Relaxed structures: β-Al0.5Ga1.5O3/β-Al1.5Ga0.5O3 on β-AlGaO3(010)

Each layer is strained to the substrate's lattice, and an alloy is one ordered cell. In a superlattice, the layers' middles were held while the interfaces relaxed.

A superlattice of the two layers (28 Al, 28 Ga and 84 O atoms), relaxed in r2SCAN:
140
Lattice="5.714 0 0 -2.8961 11.6772 0 0 0 20.7537" pbc="T T T"
Al 2.913 3.973 0.032
O 2.79 5.823 0.032
O 0.025 5.863 0.032
Al -0.102 7.719 0.031
O 4.23 0.047 1.514
Ga 1.341 1.856 1.49
O 1.58 3.845 1.511
O 4.079 3.922 1.52
Ga -0.026 4.795 1.521
Ga 2.844 6.886 1.522
O -1.263 7.758 1.521
O 1.239 7.844 1.498
Ga 1.488 9.813 1.485
O -1.425 11.599 1.455
Ga 4.275 1.077 3.019
O 0.149 1.96 3.003
O 2.725 2.08 3.011
Al 2.925 3.99 3.016
O 2.799 5.831 3.015
O 0.018 5.851 3.016
Al -0.112 7.693 3.02
O 0.091 9.597 3.016
O 2.676 9.712 3.007
Ga -1.455 10.612 3.001
O 4.236 0.029 4.517
Ga 1.345 1.894 4.517
O 1.587 3.864 4.517
O 4.077 3.941 4.517
Ga -0.025 4.798 4.517
Ga 2.843 6.879 4.517
O -1.259 7.737 4.517
O 1.231 7.813 4.517
Ga 1.473 9.783 4.517
O -1.418 11.648 4.517
Ga 4.276 1.071 6.023
O 0.142 1.973 6.023
O 2.731 2.088 6.023
Al 2.931 4 6.023
O 0.016 5.841 6.023
O 2.802 5.836 6.023
Al -0.114 7.677 6.023
O 0.087 9.589 6.023
O 2.676 9.704 6.023
Ga -1.458 10.606 6.023
O 4.245 0.047 7.538
Ga 1.339 1.885 7.542
O 1.582 3.854 7.532
O 4.079 3.922 7.528
Ga -0.029 4.796 7.524
Ga 2.841 6.881 7.525
O -1.26 7.737 7.522
O 1.233 7.82 7.53
Ga 1.476 9.799 7.532
O -1.412 11.65 7.524
Ga 4.289 1.089 9.048
Al 2.918 3.975 9.022
O 0.021 5.847 9.022
O 2.792 5.819 9.019
Al -0.106 7.695 9.017
O 0.093 9.611 9.025
O 2.681 9.737 9.036
Ga -1.449 10.635 9.048
O 0.188 1.932 9.094
O 2.712 2.063 9.07
O 1.564 3.783 10.531
O 4.077 3.92 10.504
Ga -0.02 4.776 10.506
Ga 2.844 6.885 10.505
O -1.264 7.76 10.504
O 1.242 7.851 10.526
Ga 1.487 9.835 10.546
O 4.236 0.077 10.57
Al 1.368 1.855 10.551
O -1.41 11.655 10.571
Al 4.298 1.082 12.011
O 0.171 1.864 12.004
O 2.744 2.013 11.99
Al 2.91 3.952 11.983
O 2.786 5.809 11.986
O 0.028 5.859 11.983
Al -0.098 7.72 11.986
O 0.061 9.664 12.032
Al -1.458 10.637 12.013
O 2.692 9.817 12.056
O 4.233 0.075 13.454
Al 1.357 1.818 13.464
O 1.558 3.756 13.46
O 4.082 3.897 13.452
Ga -0.02 4.773 13.454
Ga 2.835 6.903 13.453
O -1.263 7.764 13.456
O 1.259 7.919 13.459
Al 1.46 9.865 13.472
O -1.404 11.623 13.467
Al 4.291 1.055 14.918
O 0.167 1.833 14.918
O 2.737 1.99 14.918
Al 2.902 3.933 14.918
O 2.782 5.804 14.918
O 0.036 5.873 14.918
Al -0.085 7.744 14.918
O 0.081 9.687 14.918
O 2.65 9.844 14.918
Al -1.473 10.622 14.918
O 4.23 0.072 16.377
Al 1.355 1.802 16.377
O 1.555 3.75 16.377
O 4.083 3.894 16.377
Ga -0.02 4.771 16.377
Ga 2.838 6.906 16.377
O -1.265 7.783 16.377
O 1.262 7.927 16.377
Al 1.463 9.875 16.377
O -1.412 11.605 16.377
Al 4.292 1.06 17.827
O 0.167 1.839 17.831
O 2.74 1.997 17.841
Al 2.904 3.95 17.844
O 2.783 5.813 17.841
O 0.034 5.869 17.84
Al -0.09 7.734 17.84
O 0.076 9.677 17.836
O 2.657 9.83 17.827
Al -1.473 10.625 17.841
O 4.223 0.025 19.245
Al 1.368 1.832 19.273
O 1.561 3.779 19.286
O 4.078 3.917 19.311
Ga -0.02 4.778 19.312
Ga 2.836 6.905 19.311
O -1.262 7.763 19.309
O 1.258 7.912 19.3
Al 1.459 9.84 19.277
O -1.414 11.622 19.301
Ga 4.284 1.065 20.748
O 0.174 1.926 20.71
O 2.712 2.054 20.735
O 0.06 9.655 20.736
O 2.678 9.81 20.71
Al -1.464 10.615 20.747
